Relaxed structures from a DFT study of Fe on Si's site in Si (Fd-3m)

They can include metastable forms and reference structures, such as a clean host or a free molecule. Learned potentials proposed many of the starting structures, and made any amorphous part.

A periodic cell (FeSi255, net moment 2 μB), relaxed in r2SCAN:
256
Lattice="-10.8885 10.8885 10.8885 10.8885 -10.8885 10.8885 10.8885 10.8885 -10.8885" pbc="T T T"
Si 6.805 9.526 -6.804
Si 12.241 9.524 -6.821
Si 9.521 12.252 -6.814
Si 13.602 8.159 -5.469
Si 10.882 10.886 -5.46
Si 10.887 5.444 -5.443
Si 5.441 5.451 -5.427
Si 8.168 8.165 -5.443
Si 5.444 10.889 -5.444
Si 5.447 16.324 -5.425
Si 4.079 4.091 -4.066
Si 9.531 4.087 -4.073
Si 14.971 4.09 -4.085
Si 6.807 6.812 -4.074
Si 12.252 6.809 -4.087
Si 9.533 9.528 -4.085
Si 6.807 12.249 -4.083
Si 4.08 14.964 -4.072
Si 5.444 2.727 -2.711
Si 10.895 2.728 -2.715
Si 16.332 2.728 -2.724
Si 2.715 5.454 -2.713
Si 8.172 5.452 -2.715
Si 13.618 5.459 -2.719
Si 5.443 8.173 -2.718
Si 10.902 8.174 -2.719
Si 8.171 10.889 -2.724
Si 5.445 13.604 -2.717
Si 2.716 16.325 -2.714
Si 4.077 1.367 -1.355
Si 9.534 1.365 -1.356
Si 14.975 1.365 -1.36
Si 20.407 1.365 -1.356
Si 6.808 4.091 -1.356
Si 12.259 4.095 -1.359
Si 4.079 6.814 -1.357
Si 9.538 6.816 -1.359
Si 6.808 9.532 -1.36
Si 4.079 12.245 -1.36
Si 6.808 14.963 -1.357
Si 4.079 17.687 -1.356
Si 5.444 0 0
Si 10.896 0 0
Si 16.332 0 0.001
Si 21.769 0 0.001
Si 2.71 2.734 0
Si 8.177 2.734 0.001
Si 13.617 2.729 0
Si 5.444 5.452 0
Si 10.916 5.472 0.002
Si 2.715 8.174 0.001
Si 8.173 8.174 0
Si 5.444 10.888 0.001
Si 2.715 13.603 0
Si 5.444 16.325 0.001
Si 2.71 19.043 0.001
Si 1.353 1.365 1.357
Si 6.81 1.367 1.356
Si 12.257 1.364 1.357
Si 17.689 1.365 1.361
Si 4.079 4.091 1.357
Si 9.545 4.102 1.358
Si 14.975 4.093 1.363
Si 1.349 6.816 1.36
Si 6.808 6.814 1.357
Si 12.29 6.847 1.36
Si 4.079 9.532 1.361
Si 9.536 9.532 1.363
Si 1.351 12.245 1.362
Si 6.808 12.245 1.361
Si 4.079 14.963 1.358
Si 1.342 17.675 1.358
Si 16.333 -2.727 2.725
Si 2.716 0 2.712
Si 8.171 0 2.712
Si 13.617 0.001 2.718
Si 19.048 0 2.719
Si -0.008 2.728 2.716
Si 5.444 2.727 2.712
Si 10.898 2.729 2.714
Si 16.332 2.727 2.725
Si 2.715 5.452 2.716
Si 8.172 5.454 2.714
Si 13.619 5.456 2.726
Si -0.015 8.174 2.72
Si 5.444 8.173 2.718
Si 10.9 8.175 2.726
Si 2.716 10.889 2.725
Si 8.171 10.888 2.725
Si -0.014 13.602 2.725
Si 5.443 13.604 2.718
Si 2.715 16.323 2.714
Si -0.01 19.048 2.715
Si -2.723 10.884 2.764
Si 6.806 -1.362 4.067
Si 12.257 -1.363 4.073
Si 4.081 1.362 4.067
Si 9.535 1.364 4.067
Si 14.972 1.363 4.085
Si -4.084 4.09 4.086
Si 1.356 4.088 4.074
Si 6.808 4.092 4.067
Si 12.252 4.09 4.081
Si -1.365 6.809 4.088
Si 4.08 6.813 4.074
Si 9.533 6.809 4.081
Si 14.97 6.796 4.114
Si -4.077 9.52 4.122
Si 1.354 9.528 4.086
Si 6.806 9.528 4.085
Si 12.239 9.527 4.115
Si -1.357 12.25 4.11
Si 4.081 12.25 4.085
Si -4.084 14.977 4.111
Si 1.353 14.968 4.081
Si 6.807 14.965 4.074
Si -1.365 17.687 4.081
Si 4.079 17.686 4.067
Si 10.887 -5.443 5.444
Si 8.168 -2.724 5.426
Si 13.608 -2.724 5.444
Si 5.444 0 5.422
Si 10.897 0.003 5.426
Si -2.721 2.724 5.444
Si 2.72 2.724 5.427
Si 8.174 2.73 5.419
Si 13.609 2.724 5.445
Si 0 5.444 5.444
Si 10.889 5.445 5.446
Si 5.446 5.452 5.427
Si 2.72 8.165 5.444
Si 8.167 8.165 5.446
Si 5.444 10.889 5.445
Si 2.72 13.613 5.445
Si 5.441 16.326 5.427
Si -2.715 8.159 5.47
Si 13.608 8.164 5.464
Si -5.445 10.889 5.467
Si 0.006 10.886 5.461
Si 10.878 10.892 5.464
Si -2.721 13.612 5.463
Si 9.523 -6.798 6.808
Si 6.805 -4.089 6.778
Si 12.242 -4.079 6.808
Si 4.075 -1.368 6.767
Si 9.535 -1.361 6.776
Si 14.969 -1.361 6.805
Si 1.356 1.361 6.78
Si 6.813 1.37 6.766
Si 12.243 1.361 6.804
Si -1.354 4.08 6.808
Si 4.083 4.09 6.777
Si 9.524 4.081 6.801
Si -4.08 6.797 6.822
Si 1.364 6.798 6.808
Si 6.805 6.8 6.804
Si 12.244 6.801 6.816
Si -6.807 9.526 6.823
Si -1.354 9.524 6.822
Si 4.083 9.526 6.805
Si 9.518 9.525 6.817
Si -4.083 12.251 6.822
Si 1.367 12.252 6.815
Si 6.804 12.252 6.805
Si 5.44 -2.723 8.123
Si 2.723 -0.004 8.125
Si 8.171 0.005 8.119
Si 5.449 2.725 8.122
Si 10.878 -8.159 8.175
Si 8.157 -5.431 8.164
Si 10.875 -2.713 8.164
Si 13.605 0 8.165
Si 0.012 2.713 8.164
Si 10.875 2.715 8.168
Si -2.715 5.434 8.175
Si 2.731 5.431 8.164
Si 8.159 5.432 8.168
Si -5.445 8.161 8.177
Si 0.009 8.159 8.175
Si 5.443 8.162 8.165
Si 10.88 8.161 8.174
Si -8.172 10.889 8.178
Si -2.718 10.888 8.177
Si 2.727 10.888 8.171
Si 8.159 10.89 8.172
Si 6.8 -6.796 9.527
Si 12.23 -6.786 9.532
Si 4.096 -4.06 9.524
Si 9.484 -4.04 9.53
Si 12.24 -1.357 9.527
Si 1.384 -1.348 9.524
Si 6.741 -1.29 9.451
Si 4.156 1.295 9.457
Si 9.506 1.349 9.523
Si -1.352 1.357 9.527
Si 1.404 4.04 9.53
Si 6.792 4.062 9.523
Si 12.238 4.073 9.53
Si -1.342 6.786 9.532
Si 4.087 6.796 9.527
Si 9.517 6.795 9.53
Si -4.078 9.522 9.533
Si 1.369 9.524 9.532
Si 6.8 9.524 9.529
Si 12.242 9.524 9.533
Si 8.158 -8.159 10.889
Si 5.444 -5.43 10.889
Si 10.859 -5.415 10.888
Si 2.79 -2.653 10.894
Si 8.095 -2.651 10.884
Si 0.013 0 10.889
Fe 5.439 -0.01 10.894
Si 10.874 0 10.889
Si -2.716 2.715 10.889
Si 2.793 2.651 10.885
Si 8.097 2.653 10.891
Si 0.028 5.415 10.888
Si 5.444 5.431 10.889
Si 10.86 5.416 10.89
Si -2.711 8.155 10.889
Si 2.729 8.16 10.889
Si 8.158 8.16 10.889
Si 9.517 -6.794 12.249
Si 9.485 4.041 12.248
Si -1.35 4.073 12.249
Si -4.08 6.798 12.245
Si 1.37 6.794 12.248
Si -6.811 9.522 12.245
Si -1.354 9.524 12.245
Si 4.087 9.524 12.249
Si 9.519 9.525 12.246
Si 6.791 -4.06 12.254
Si 4.143 -1.298 12.333
Si 9.504 -1.348 12.253
Si 1.383 1.348 12.255
Si 6.737 1.296 12.319
Si 4.095 4.061 12.254
Si 6.8 6.796 12.251
Si 8.158 -5.43 13.609
Si 0.013 2.715 13.609
Si -2.717 5.437 13.604
Si 2.729 5.431 13.609
Si 8.157 5.431 13.614
Si -5.445 8.161 13.6
Si 0.007 8.161 13.604
Si 5.447 -2.727 13.659
Si 2.715 0.004 13.66
Si 5.438 2.723 13.654
Si -1.356 1.361 14.974
Si 4.074 1.369 15.011
Si 1.363 4.08 14.977
Si -1.357 6.801 14.962
Si 4.083 6.799 14.974
Si -2.721 2.724 16.333
Si 2.714 2.73 16.359
Si 1.352 1.365 17.711

A periodic cell (FeSi255, net moment 2 μB), relaxed in HSE06:
256
Lattice="-10.8781 10.8781 10.8781 10.8781 -10.8781 10.8781 10.8781 10.8781 -10.8781" pbc="T T T"
Si 6.798 9.517 -6.797
Si 12.229 9.515 -6.815
Si 9.508 12.24 -6.81
Si 13.589 8.151 -5.464
Si 10.866 10.875 -5.46
Si 10.877 5.439 -5.438
Si 5.436 5.451 -5.417
Si 8.16 8.157 -5.437
Si 5.439 10.878 -5.439
Si 5.441 16.306 -5.417
Si 4.076 4.088 -4.062
Si 9.522 4.084 -4.069
Si 14.957 4.085 -4.081
Si 6.801 6.808 -4.067
Si 12.24 6.802 -4.083
Si 9.524 9.519 -4.081
Si 6.8 12.238 -4.08
Si 4.076 14.948 -4.067
Si 5.438 2.724 -2.709
Si 10.885 2.725 -2.712
Si 16.317 2.724 -2.722
Si 2.713 5.448 -2.711
Si 8.164 5.446 -2.712
Si 13.604 5.452 -2.717
Si 5.438 8.166 -2.713
Si 10.89 8.165 -2.717
Si 8.163 10.879 -2.722
Si 5.44 13.59 -2.713
Si 2.714 16.31 -2.712
Si 4.074 1.365 -1.354
Si 9.524 1.363 -1.355
Si 14.962 1.363 -1.358
Si 20.388 1.363 -1.355
Si 6.802 4.086 -1.355
Si 12.246 4.09 -1.358
Si 4.076 6.807 -1.355
Si 9.528 6.808 -1.358
Si 6.802 9.524 -1.358
Si 4.075 12.233 -1.358
Si 6.801 14.949 -1.355
Si 4.075 17.67 -1.355
Si 5.439 0 0
Si 10.885 0 0
Si 16.317 0 0
Si 21.749 0 0
Si 2.709 2.73 0
Si 8.168 2.73 0.001
Si 13.604 2.726 0
Si 5.439 5.446 0
Si 10.901 5.463 0.002
Si 2.713 8.166 0.001
Si 8.164 8.166 0
Si 5.439 10.878 0
Si 2.713 13.591 0
Si 5.439 16.31 0
Si 2.709 19.027 0.001
Si 1.353 1.363 1.356
Si 6.803 1.365 1.355
Si 12.245 1.363 1.356
Si 17.671 1.363 1.359
Si 4.076 4.086 1.356
Si 9.534 4.095 1.356
Si 14.961 4.087 1.361
Si 1.349 6.808 1.359
Si 6.801 6.807 1.356
Si 12.272 6.833 1.359
Si 4.075 9.523 1.359
Si 9.526 9.522 1.361
Si 1.351 12.234 1.362
Si 6.802 12.233 1.359
Si 4.076 14.949 1.356
Si 1.344 17.661 1.356
Si 16.317 -2.724 2.722
Si 2.714 0 2.71
Si 8.163 0 2.71
Si 13.605 0.001 2.714
Si 19.029 -0.001 2.714
Si -0.008 2.725 2.713
Si 5.439 2.724 2.71
Si 10.887 2.726 2.712
Si 16.316 2.724 2.722
Si 2.714 5.446 2.713
Si 8.164 5.448 2.712
Si 13.605 5.45 2.723
Si -0.013 8.165 2.718
Si 5.44 8.166 2.714
Si 10.888 8.167 2.723
Si 2.714 10.879 2.722
Si 8.163 10.878 2.722
Si -0.011 13.59 2.723
Si 5.438 13.59 2.714
Si 2.713 16.308 2.712
Si -0.01 19.031 2.712
Si -2.706 10.871 2.772
Si 6.8 -1.361 4.064
Si 12.247 -1.362 4.068
Si 4.077 1.361 4.064
Si 9.526 1.363 4.063
Si 14.957 1.362 4.081
Si -4.08 4.085 4.081
Si 1.355 4.084 4.07
Si 6.802 4.088 4.063
Si 12.24 4.085 4.078
Si -1.363 6.802 4.084
Si 4.076 6.808 4.068
Si 9.523 6.802 4.078
Si 14.956 6.786 4.113
Si -4.072 9.51 4.119
Si 1.354 9.519 4.081
Si 6.8 9.519 4.081
Si 12.224 9.518 4.113
Si -1.347 12.239 4.113
Si 4.077 12.238 4.081
Si 6.801 14.948 4.068
Si -4.079 14.971 4.113
Si 1.354 14.955 4.078
Si -1.363 17.672 4.078
Si 4.076 17.669 4.063
Si 10.877 -5.438 5.439
Si 8.16 -2.721 5.421
Si 13.596 -2.721 5.438
Si 5.439 0 5.418
Si 10.889 0.003 5.418
Si -2.719 2.721 5.438
Si 2.717 2.722 5.421
Si 8.166 2.727 5.414
Si 13.595 2.721 5.441
Si 0 5.439 5.439
Si 10.878 5.44 5.44
Si 5.441 5.451 5.418
Si 2.717 8.157 5.438
Si 8.159 8.157 5.441
Si 5.439 10.878 5.44
Si 2.718 13.599 5.441
Si 5.436 16.306 5.418
Si -2.712 8.151 5.465
Si 13.595 8.157 5.458
Si -5.44 10.878 5.461
Si 0.011 10.875 5.461
Si 10.866 10.881 5.461
Si -2.718 13.6 5.458
Si 9.515 -6.793 6.801
Si 6.799 -4.093 6.766
Si 12.232 -4.076 6.801
Si 4.071 -1.368 6.76
Si 9.532 -1.36 6.766
Si 14.955 -1.359 6.798
Si 1.346 1.36 6.766
Si 6.806 1.368 6.76
Si 12.232 1.36 6.798
Si -1.355 4.076 6.801
Si 4.078 4.093 6.766
Si 9.515 4.077 6.795
Si -4.077 6.791 6.816
Si 1.362 6.793 6.801
Si 6.798 6.793 6.798
Si 12.233 6.795 6.809
Si -6.801 9.517 6.815
Si -1.352 9.515 6.816
Si 4.079 9.517 6.798
Si 9.508 9.516 6.811
Si -4.078 12.239 6.815
Si 1.369 12.24 6.811
Si 6.798 12.24 6.798
Si 5.432 -2.733 8.106
Si 2.705 -0.007 8.107
Si 8.172 0.007 8.106
Si 5.445 2.733 8.107
Si 10.868 -8.152 8.167
Si 8.15 -5.429 8.155
Si 10.867 -2.711 8.156
Si 13.593 0 8.157
Si 0.01 2.712 8.156
Si 10.865 2.713 8.161
Si -2.714 5.43 8.167
Si 2.727 5.429 8.156
Si 8.152 5.426 8.161
Si -5.439 8.154 8.169
Si 0.009 8.152 8.167
Si 5.438 8.154 8.157
Si 10.871 8.153 8.166
Si -8.164 10.878 8.169
Si -2.715 10.878 8.169
Si 2.727 10.877 8.165
Si 8.15 10.879 8.165
Si 6.768 -1.33 9.41
Si 4.108 1.33 9.41
Si 6.795 -6.791 9.517
Si 12.222 -6.783 9.523
Si 4.09 -4.059 9.516
Si 9.484 -4.045 9.52
Si 12.229 -1.356 9.517
Si 1.379 -1.348 9.516
Si 9.498 1.348 9.516
Si -1.352 1.356 9.517
Si 1.393 4.046 9.52
Si 6.787 4.06 9.516
Si 12.227 4.07 9.52
Si -1.345 6.783 9.523
Si 4.082 6.791 9.518
Si 9.509 6.789 9.52
Si -4.075 9.514 9.524
Si 1.367 9.516 9.523
Si 6.793 9.515 9.52
Si 12.231 9.515 9.523
Si 8.151 -8.152 10.879
Si 5.439 -5.427 10.878
Si 10.854 -5.416 10.877
Si 2.777 -2.661 10.886
Si 8.1 -2.661 10.871
Si 0.011 0 10.879
Fe 5.439 0.001 10.878
Si 10.866 0 10.879
Si -2.714 2.713 10.879
Si 2.777 2.662 10.871
Si 8.1 2.661 10.886
Si 0.023 5.416 10.877
Si 5.439 5.428 10.879
Si 10.854 5.416 10.88
Si -2.71 8.149 10.878
Si 2.726 8.152 10.879
Si 8.151 8.152 10.878
Si 9.509 -6.789 12.237
Si 6.787 -4.059 12.241
Si 9.498 -1.348 12.241
Si 1.379 1.348 12.241
Si 9.484 4.045 12.237
Si -1.35 4.07 12.237
Si 4.09 4.06 12.241
Si -4.077 6.792 12.234
Si 1.368 6.789 12.237
Si 6.795 6.791 12.24
Si -6.804 9.514 12.233
Si -1.354 9.515 12.234
Si 4.084 9.515 12.237
Si 9.51 9.516 12.234
Si 4.109 -1.329 12.347
Si 6.768 1.33 12.347
Si 8.152 -5.426 13.596
Si 0.012 2.713 13.596
Si -2.715 5.432 13.591
Si 2.725 5.426 13.596
Si 8.15 5.429 13.602
Si -5.44 8.154 13.588
Si 0.006 8.153 13.591
Si 5.445 -2.733 13.65
Si 2.705 0.007 13.65
Si 5.432 2.733 13.65
Si -1.356 6.795 14.948
Si -1.355 1.36 14.96
Si 4.071 1.368 14.997
Si 1.362 4.077 14.962
Si 4.079 6.793 14.96
Si -2.718 2.721 16.316
Si 2.711 2.727 16.343
Si 1.351 1.363 17.694

A periodic cell (FeSi255, net moment 4 μB), relaxed in HSE06:
256
Lattice="-10.8781 10.8781 10.8781 10.8781 -10.8781 10.8781 10.8781 10.8781 -10.8781" pbc="T T T"
Si 9.516 9.519 -9.517
Si 10.881 8.162 -8.16
Si 9.523 6.804 -6.8
Si 5.44 5.438 -5.434
Si 8.154 8.158 -5.444
Si 4.082 4.092 -4.058
Si 9.519 4.079 -4.078
Si 6.798 6.8 -4.078
Si 12.237 6.794 -4.089
Si 4.078 9.518 -4.079
Si 9.513 9.518 -4.089
Si 6.794 12.24 -4.084
Si 4.079 14.962 -4.078
Si 5.441 2.722 -2.709
Si 10.879 2.719 -2.718
Si 16.318 2.721 -2.719
Si 2.719 5.449 -2.706
Si 8.158 5.438 -2.719
Si 13.594 5.432 -2.73
Si 5.438 8.159 -2.718
Si 10.869 8.15 -2.737
Si 2.719 10.878 -2.719
Si 8.151 10.875 -2.729
Si 5.44 13.599 -2.719
Si 2.719 16.308 -2.706
Si 4.079 1.36 -1.355
Si 9.525 1.36 -1.351
Si 14.957 1.36 -1.36
Si 1.357 4.081 -1.356
Si 6.801 4.081 -1.353
Si 12.237 4.08 -1.36
Si 4.079 6.806 -1.351
Si 9.517 6.798 -1.361
Si 14.954 6.791 -1.375
Si 1.359 9.518 -1.36
Si 6.798 9.518 -1.36
Si 12.229 9.509 -1.389
Si 4.079 12.238 -1.36
Si 9.511 12.235 -1.375
Si 1.359 14.95 -1.352
Si -0.002 0.001 0.003
Si 5.44 -0.001 0.003
Si 10.883 -0.001 0.005
Si 16.311 0.001 0.005
Si 2.718 2.721 0.003
Si 8.161 2.72 0.004
Si 13.598 2.721 0
Si 5.439 5.442 0.003
Si 10.877 5.44 0
Si 13.576 8.147 -0.026
Si 2.718 8.164 0.005
Si 8.159 8.158 0
Si 5.44 10.879 0
Si 10.866 10.855 -0.025
Si 2.72 13.592 0.005
Si -0.001 16.315 0.003
Si 9.521 -1.362 1.361
Si 14.953 -1.361 1.362
Si 1.355 1.364 1.361
Si 6.8 1.359 1.361
Si 12.241 1.361 1.362
Si 17.673 1.362 1.361
Si 4.078 4.081 1.361
Si 9.518 4.08 1.362
Si 14.954 4.083 1.362
Si 1.357 6.802 1.361
Si 6.799 6.799 1.362
Si 12.229 6.802 1.365
Si 4.08 9.522 1.362
Si 9.52 9.51 1.365
Si 1.358 12.234 1.362
Si 6.802 12.235 1.362
Si -1.361 14.957 1.362
Si 4.081 14.954 1.361
Si 1.36 17.675 1.361
Si 16.314 -2.722 2.72
Si 2.719 0 2.718
Si 8.161 -0.001 2.719
Si 13.597 0 2.722
Si 19.033 0.001 2.719
Si -0.009 2.728 2.719
Si 5.435 2.716 2.718
Si 10.881 2.722 2.72
Si 16.314 2.723 2.72
Si 2.718 5.442 2.719
Si 8.149 5.43 2.721
Si 13.593 5.443 2.72
Si 10.864 8.145 2.736
Si -0.004 8.161 2.72
Si 5.44 8.162 2.72
Si 2.719 10.878 2.722
Si 8.162 10.874 2.72
Si -0.003 13.594 2.72
Si 5.441 13.595 2.72
Si -2.711 16.326 2.721
Si 2.72 16.314 2.719
Si 14.957 -4.082 4.082
Si 1.361 -1.358 4.077
Si 6.802 -1.363 4.077
Si 12.239 -1.362 4.08
Si 17.673 -1.36 4.077
Si -1.364 1.363 4.077
Si 4.077 1.358 4.077
Si 9.521 1.36 4.077
Si 14.955 1.362 4.08
Si 1.356 4.083 4.077
Si 6.793 4.074 4.078
Si 12.237 4.082 4.082
Si -1.367 6.805 4.08
Si 4.079 6.802 4.077
Si 9.504 6.785 4.082
Si 14.939 6.813 4.084
Si 1.357 9.52 4.08
Si 6.801 9.518 4.082
Si 12.202 9.486 4.113
Si -1.363 12.238 4.082
Si 4.081 12.236 4.08
Si 9.531 12.22 4.085
Si -4.065 14.971 4.082
Si 1.359 14.954 4.077
Si 2.72 -2.722 5.433
Si 8.161 -2.724 5.437
Si 13.597 -2.722 5.441
Si -0.003 0.001 5.433
Si 5.441 -0.001 5.433
Si 10.881 0.001 5.437
Si 16.313 -0.001 5.437
Si -2.723 2.723 5.437
Si 2.718 2.722 5.433
Si 8.162 2.72 5.434
Si 13.598 2.722 5.441
Si -0.004 5.442 5.437
Si 5.439 5.443 5.434
Si 10.877 5.439 5.444
Si -2.73 8.165 5.437
Si 2.719 8.162 5.437
Si 8.158 8.157 5.444
Si -0.003 10.878 5.441
Si 5.441 10.879 5.441
Si -2.72 13.599 5.444
Si 2.718 13.594 5.437
Si -0.001 16.313 5.434
Si 13.581 8.151 5.464
Si -5.431 10.894 5.465
Si 10.868 10.862 5.466
Si 6.8 -4.081 6.797
Si 12.238 -4.083 6.8
Si 4.08 -1.361 6.79
Si 9.523 -1.362 6.793
Si 1.358 1.361 6.791
Si 6.803 1.36 6.789
Si 12.238 1.36 6.799
Si -1.362 4.08 6.797
Si 4.079 4.084 6.789
Si 9.518 4.078 6.8
Si -4.083 6.802 6.799
Si 1.357 6.803 6.794
Si 6.797 6.799 6.8
Si 12.235 6.787 6.82
Si -6.803 9.522 6.801
Si -1.364 9.518 6.8
Si 4.079 9.519 6.8
Si 9.504 9.515 6.821
Si -4.067 12.241 6.82
Si 1.359 12.237 6.8
Si 6.802 12.238 6.801
Si 4.081 14.953 6.793
Si 2.719 0 8.147
Si 8.165 0.003 8.148
Si 5.447 2.727 8.141
Si 2.722 5.445 8.149
Si 10.88 -8.161 8.161
Si 8.158 -5.439 8.158
Si 5.437 -2.718 8.154
Si 10.876 -2.721 8.159
Si 0.001 2.718 8.155
Si 10.878 2.719 8.16
Si -2.72 5.439 8.158
Si 8.158 5.439 8.159
Si -5.442 8.161 8.161
Si -0.002 8.157 8.159
Si 5.437 8.159 8.16
Si 10.875 8.156 8.169
Si -8.159 10.878 8.166
Si -2.711 10.878 8.172
Si 2.719 10.878 8.159
Si 8.148 10.878 8.173
Si 9.516 -9.516 9.522
Si 6.796 -6.794 9.521
Si 9.513 -4.077 9.521
Si 6.807 -1.357 9.502
Si 4.088 1.368 9.489
Si 9.518 1.36 9.518
Si -4.074 4.077 9.521
Si 1.362 4.086 9.504
Si 6.799 4.079 9.517
Si -6.797 6.797 9.522
Si -1.358 6.793 9.521
Si 4.079 6.798 9.518
Si 9.516 6.796 9.525
Si -9.519 9.518 9.524
Si -4.078 9.516 9.522
Si 1.359 9.518 9.518
Si 6.791 9.518 9.527
Si 8.154 -8.155 10.88
Si 5.431 -5.431 10.88
Si 10.874 -5.435 10.88
Si 8.15 -2.712 10.88
Si 5.451 0.021 10.852
Si 10.876 -0.001 10.878
Si -2.712 2.711 10.88
Si 2.741 2.73 10.854
Si 8.157 2.72 10.878
Si -5.436 5.435 10.88
Si 0.007 5.431 10.88
Si 5.439 5.438 10.878
Si -8.158 8.157 10.881
Si -2.716 8.154 10.88
Si 2.718 8.157 10.878
Si 8.155 8.158 10.882
Si 4.056 -1.335 12.147
Si 1.381 1.337 12.148
Si 9.504 -6.785 12.239
Si 6.768 -4.049 12.24
Si 9.514 -1.357 12.24
Si 6.796 1.368 12.243
Si -1.33 4.048 12.241
Si 4.087 4.076 12.243
Si -4.066 6.785 12.239
Si 1.362 6.795 12.24
Si 6.798 6.798 12.24
Si -6.795 9.514 12.239
Si 8.138 -5.419 13.599
Si 5.388 -2.669 13.605
Si 8.154 0.004 13.598
Si 0.049 2.669 13.607
Si 5.452 2.733 13.614
Si -2.7 5.419 13.599
Si 2.723 5.435 13.598
Si -5.431 8.15 13.597
Si 0.002 8.155 13.598
Fe 2.72 -0.001 13.652
Si 6.792 -6.792 14.958
Si 6.784 -1.342 14.962
Si 4.112 1.394 14.992
Si -4.073 4.073 14.958
Si 1.377 4.066 14.963
Si -6.796 6.795 14.955
Si -1.354 6.792 14.958
Si 5.432 -5.429 16.315
Si -2.711 2.713 16.315
Si 2.735 2.728 16.343
Si -5.436 5.436 16.315
Si 0.006 5.429 16.315
Si 1.362 1.357 17.68
Si -1.357 4.076 17.678
